Relaxed crystal structures

LiMg9Zr10N20 (I-4), relaxed in r2SCAN:
{"group": "I-4", "cell": {"a": 9.941, "c": 9.261}, "sites": [["Li", "2a", 0, 0, 0], ["Mg", "8g", 0.4013, 0.7996, 0.0006], ["Mg", "2d", 0, 0.5, 0.75], ["Mg", "8g", 0.1001, 0.1997, 0.2485], ["Zr", "2b", 0, 0, 0.5], ["Zr", "8g", 0.4005, 0.797, 0.4995], ["Zr", "2c", 0, 0.5, 0.25], ["Zr", "8g", 0.0989, 0.1979, 0.7514], ["N", "4e", 0, 0, 0.2645], ["N", "8g", 0.4005, 0.799, 0.2611], ["N", "8g", 0.4012, 0.7993, 0.7394], ["N", "4f", 0, 0.5, 0.0108], ["N", "8g", 0.0996, 0.2006, 0.5106], ["N", "8g", 0.1029, 0.2051, 0.9886]]}

ZrNTe (R-3m), relaxed in r2SCAN:
{"group": "R-3m", "cell": {"a": 3.58, "c": 34.66}, "sites": [["Zr", "6c", 0, 0, 0.1283], ["N", "6c", 0, 0, 0.1924], ["Te", "6c", 0, 0, 0.3917]]}

ZrNTe (P4/nmm), relaxed in r2SCAN:
{"group": "P4/nmm", "origin": 2, "cell": {"a": 3.668, "c": 10.189}, "sites": [["N", "2a", 0.75, 0.25, 0], ["Zr", "2c", 0.25, 0.25, 0.1005], ["Te", "2c", 0.25, 0.25, 0.6853]]}

LiZn8Zr9N18 (P3m1), relaxed in r2SCAN:
{"group": "P3m1", "cell": {"a": 9.834, "c": 5.278}, "sites": [["Li", "1a", 0, 0, 0.413], ["Zn", "1b", "1/3", "2/3", 0.3993], ["Zn", "1c", "2/3", "1/3", 0.4051], ["Zn", "6e", 0.3299, -0.0014, 0.4029], ["Zr", "3d", 0.2217, 0.7783, -0.0492], ["Zr", "3d", 0.5553, 0.4447, -0.0444], ["Zr", "3d", 0.891, 0.109, -0.039], ["N", "3d", 0.1135, 0.8865, 0.208], ["N", "3d", 0.4445, 0.5555, 0.2128], ["N", "3d", 0.7775, 0.2225, 0.217], ["N", "1a", 0, 0, 0.7825], ["N", "1b", "1/3", "2/3", 0.765], ["N", "1c", "2/3", "1/3", 0.7716], ["N", "6e", 0.3342, 0.0009, 0.769]]}

Li17Zr9N18 (P3m1), relaxed in r2SCAN:
{"group": "P3m1", "cell": {"a": 9.838, "c": 5.417}, "sites": [["Li", "1b", "1/3", "2/3", 0.375], ["Li", "1c", "2/3", "1/3", 0.39], ["Li", "6e", 0.3316, -0.0059, 0.3869], ["Li", "3d", 0.0965, 0.9035, 0.5944], ["Li", "3d", 0.4448, 0.5552, 0.6115], ["Li", "3d", 0.7798, 0.2202, 0.6175], ["Zr", "3d", 0.221, 0.779, -0.0122], ["Zr", "3d", 0.5552, 0.4448, 0.0009], ["Zr", "3d", 0.8908, 0.1092, 0.0171], ["N", "3d", 0.1158, 0.8842, 0.2187], ["N", "3d", 0.4444, 0.5556, 0.2187], ["N", "3d", 0.7778, 0.2222, 0.2278], ["N", "1a", 0, 0, 0.8048], ["N", "1b", "1/3", "2/3", 0.7657], ["N", "1c", "2/3", "1/3", 0.7794], ["N", "6e", 0.3339, 0.0015, 0.7759]]}

Mg8ScZr7N16 (P-42m), relaxed in r2SCAN:
{"group": "P-42m", "cell": {"a": 6.301, "c": 9.178}, "sites": [["Sc", "1a", 0, 0, 0], ["Zr", "1d", 0.5, 0.5, 0], ["Zr", "2f", 0.5, 0, 0.5], ["Zr", "4n", 0.2475, 0.2475, 0.2472], ["Mg", "2e", 0.5, 0, 0], ["Mg", "1c", 0, 0, 0.5], ["Mg", "1b", 0.5, 0.5, 0.5], ["Mg", "4n", 0.2498, 0.2498, 0.7533], ["N", "2g", 0, 0, 0.2419], ["N", "2h", 0.5, 0.5, 0.2413], ["N", "4m", 0, 0.5, 0.2592], ["N", "4n", 0.2515, 0.2515, 0.0099], ["N", "4n", 0.2501, 0.2501, 0.4905]]}

Mg9ScZr8N18 (C2/m), relaxed in r2SCAN:
{"group": "C2/m", "cell": {"a": 16.679, "b": 9.63, "c": 9.008, "beta": 145.38}, "sites": [["Sc", "2a", 0, 0, 0], ["Zr", "4g", 0, 0.3308, 0], ["Zr", "4i", 0.3327, 0, -0.0016], ["Zr", "8j", 0.3342, 0.3344, -0.0008], ["Mg", "2c", 0, 0, 0.5], ["Mg", "4h", 0, 0.3327, 0.5], ["Mg", "4i", 0.331, 0, 0.4978], ["Mg", "8j", 0.3339, 0.3347, 0.5026], ["N", "4i", 0.9943, 0, 0.2396], ["N", "4i", 0.3289, 0, 0.2398], ["N", "4i", 0.6622, 0, 0.2397], ["N", "8j", 0.9949, 0.3333, 0.2386], ["N", "8j", 0.3284, 0.3336, 0.239], ["N", "8j", 0.6626, 0.3319, 0.2399]]}

Mg6ScZr5N12 (P2/c), relaxed in r2SCAN:
{"group": "P2/c", "cell": {"a": 6.3, "b": 6.299, "c": 14.106, "beta": 102.88}, "sites": [["Sc", "2e", 0, 0.6252, 0.25], ["Zr", "2f", 0.5, 0.1247, 0.25], ["Mg", "2f", 0.5, 0.6251, 0.25], ["Mg", "2e", 0, 0.1249, 0.25], ["Zr", "4g", 0.8352, 0.8724, 0.4153], ["Zr", "4g", 0.33, 0.3777, 0.4152], ["Mg", "4g", 0.833, 0.3753, 0.4154], ["Mg", "4g", 0.3328, 0.8748, 0.4162], ["N", "4g", 0.7518, 0.8766, 0.2568], ["N", "4g", 0.2549, 0.3735, 0.2567], ["N", "4g", 0.0808, 0.6251, 0.4113], ["N", "4g", 0.5804, 0.1249, 0.411], ["N", "4g", 0.5863, 0.625, 0.4226], ["N", "4g", 0.0863, 0.125, 0.4226]]}

Mg6ScZr5N12 (I-4m2), relaxed in r2SCAN:
{"group": "I-4m2", "cell": {"a": 4.452, "c": 27.546}, "sites": [["Sc", "2a", 0, 0, 0], ["Zr", "4f", 0, 0.5, 0.0812], ["Zr", "4e", 0, 0, 0.3341], ["Zr", "2d", 0, 0.5, 0.75], ["Mg", "2b", 0, 0, 0.5], ["Mg", "4e", 0, 0, 0.1648], ["Mg", "2c", 0, 0.5, 0.25], ["Mg", "4f", 0, 0.5, 0.9197], ["N", "4e", 0, 0, 0.0807], ["N", "4e", 0, 0, 0.2534], ["N", "4e", 0, 0, 0.4139], ["N", "4f", 0, 0.5, 0.0033], ["N", "4f", 0, 0.5, 0.1635], ["N", "4f", 0, 0.5, 0.6699]]}

Mg6ScZr5N12 (P2/m), relaxed in r2SCAN:
{"group": "P2/m", "cell": {"a": 5.556, "b": 9.625, "c": 5.439, "beta": 109.9}, "sites": [["Sc", "1a", 0, 0, 0], ["Zr", "2i", 0, 0.3301, 0], ["Zr", "1e", 0.5, 0.5, 0], ["Zr", "2j", 0.5, 0.164, 0], ["Mg", "1f", 0, 0.5, 0.5], ["Mg", "2k", 0, 0.1636, 0.5], ["Mg", "1g", 0.5, 0, 0.5], ["Mg", "2l", 0.5, 0.3323, 0.5], ["N", "2m", 0.7434, 0, 0.2407], ["N", "4o", 0.7468, 0.3338, 0.2393], ["N", "2n", 0.2473, 0.5, 0.2397], ["N", "4o", 0.2474, 0.1683, 0.2396]]}
